Relaxed crystal structures

Sn2WO4 (P42/mcm), relaxed in r2SCAN+rVV10:
{"group": "P4_2/mcm", "cell": {"a": 4.286, "c": 13.329}, "sites": [["Sn", "4i", 0.2563, 0.2563, 0], ["W", "2b", 0, 0, 0.25], ["O", "8o", 0.2321, 0.2321, 0.1681]]}

Sn2WO4 (Pbam), relaxed in r2SCAN+rVV10:
{"group": "Pbam", "cell": {"a": 9.133, "b": 8.377, "c": 5.573}, "sites": [["W", "4f", 0, 0.5, 0.2176], ["Sn", "4g", 0.1485, 0.144, 0], ["Sn", "4h", 0.8261, 0.1444, 0.5], ["O", "8i", 0.6537, 0.1682, 0.2471], ["O", "4g", 0.1167, 0.6472, 0], ["O", "4h", 0.3816, 0.106, 0.5]]}

Sn2WO4 (R-3), no spin, relaxed in r2SCAN+rVV10:
{"group": "R-3", "cell": {"a": 8.721, "c": 33.783}, "sites": [["W", "18f", 0.2089, 0.0919, 0.0323], ["W", "3b", 0, 0, 0.5], ["Sn", "18f", 0.4644, 0.5311, 0.0533], ["Sn", "18f", 0.2338, 0.2548, 0.1306], ["Sn", "6c", 0, 0, 0.2357], ["O", "18f", 0.4306, 0.181, 0.064], ["O", "18f", 0.1241, 0.2178, 0.0674], ["O", "18f", 0.3416, 0.3178, 0], ["O", "18f", 0.1807, 0.4622, 0.1344], ["O", "6c", 0, 0, 0.1367], ["O", "6c", 0, 0, 0.3654]]}

Sn2WO4 (Pnc2), relaxed in r2SCAN+rVV10:
{"group": "Pnc2", "cell": {"a": 40.985, "b": 4.838, "c": 5.544}, "sites": [["Sn", "4c", 0.0707, 0.0198, 0], ["Sn", "4c", 0.2124, 0.5135, 0.4534], ["Sn", "4c", 0.3553, 0.0018, 0.0415], ["Sn", "4c", 0.4224, 0.1245, 0.524], ["Sn", "4c", 0.4665, 0.6167, 0.5135], ["W", "2a", 0, 0, 0.3673], ["W", "4c", 0.1434, 0.0033, 0.6013], ["W", "4c", 0.2881, 0.5037, 0.8853], ["O", "4c", 0.0139, 0.7487, 0.1042], ["O", "4c", 0.0425, 0.1571, 0.3303], ["O", "4c", 0.1025, 0.1582, 0.6397], ["O", "4c", 0.1315, 0.7326, 0.8509], ["O", "4c", 0.1593, 0.234, 0.876], ["O", "4c", 0.1877, 0.655, 0.1314], ["O", "4c", 0.249, 0.6635, 0.8464], ["O", "4c", 0.2782, 0.2203, 0.648], ["O", "4c", 0.3071, 0.7179, 0.6007], ["O", "4c", 0.334, 0.1564, 0.3629]]}

Sn2WO4 (P21/c), relaxed in r2SCAN+rVV10:
{"group": "P2_1/c", "cell": {"a": 8.132, "b": 4.684, "c": 5.654, "beta": 99.32}, "sites": [["W", "2a", 0, 0, 0], ["Sn", "4e", 0.3366, 0.4915, 0.2417], ["O", "4e", 0.094, 0.21, 0.7373], ["O", "4e", 0.2271, 0.8214, 0.0247]]}

Sn2WO4 (Pbcn), relaxed in r2SCAN+rVV10:
{"group": "Pbcn", "cell": {"a": 8.817, "b": 10.32, "c": 4.653}, "sites": [["W", "4c", 0, 0.0601, 0.25], ["Sn", "8d", 0.3265, 0.133, 0.8861], ["O", "8d", 0.1359, 0.2075, 0.1067], ["O", "8d", 0.1496, 0.0671, 0.6023]]}

Sn2WO4 (P21/c), relaxed in r2SCAN+rVV10:
{"group": "P2_1/c", "cell": {"a": 32.063, "b": 4.857, "c": 5.551, "beta": 91.42}, "sites": [["Sn", "4e", 0.028, 0.1077, 0.2409], ["Sn", "4e", 0.1091, 0.0072, 0.7775], ["Sn", "4e", 0.2915, 0.5133, 0.4591], ["Sn", "4e", 0.3733, 0.5145, 0.9339], ["W", "4e", 0.1958, 0.5036, 0.9471], ["W", "4e", 0.4627, 0.0109, 0.1043], ["O", "4e", 0.138, 0.1578, 0.4622], ["O", "4e", 0.1724, 0.7228, 0.2247], ["O", "4e", 0.209, 0.2252, 0.1908], ["O", "4e", 0.2466, 0.6588, -0.016], ["O", "4e", 0.3266, 0.7455, 0.7211], ["O", "4e", 0.4075, 0.6612, 0.6119], ["O", "4e", 0.4453, 0.2181, 0.3855], ["O", "4e", 0.4839, 0.7204, 0.3238]]}
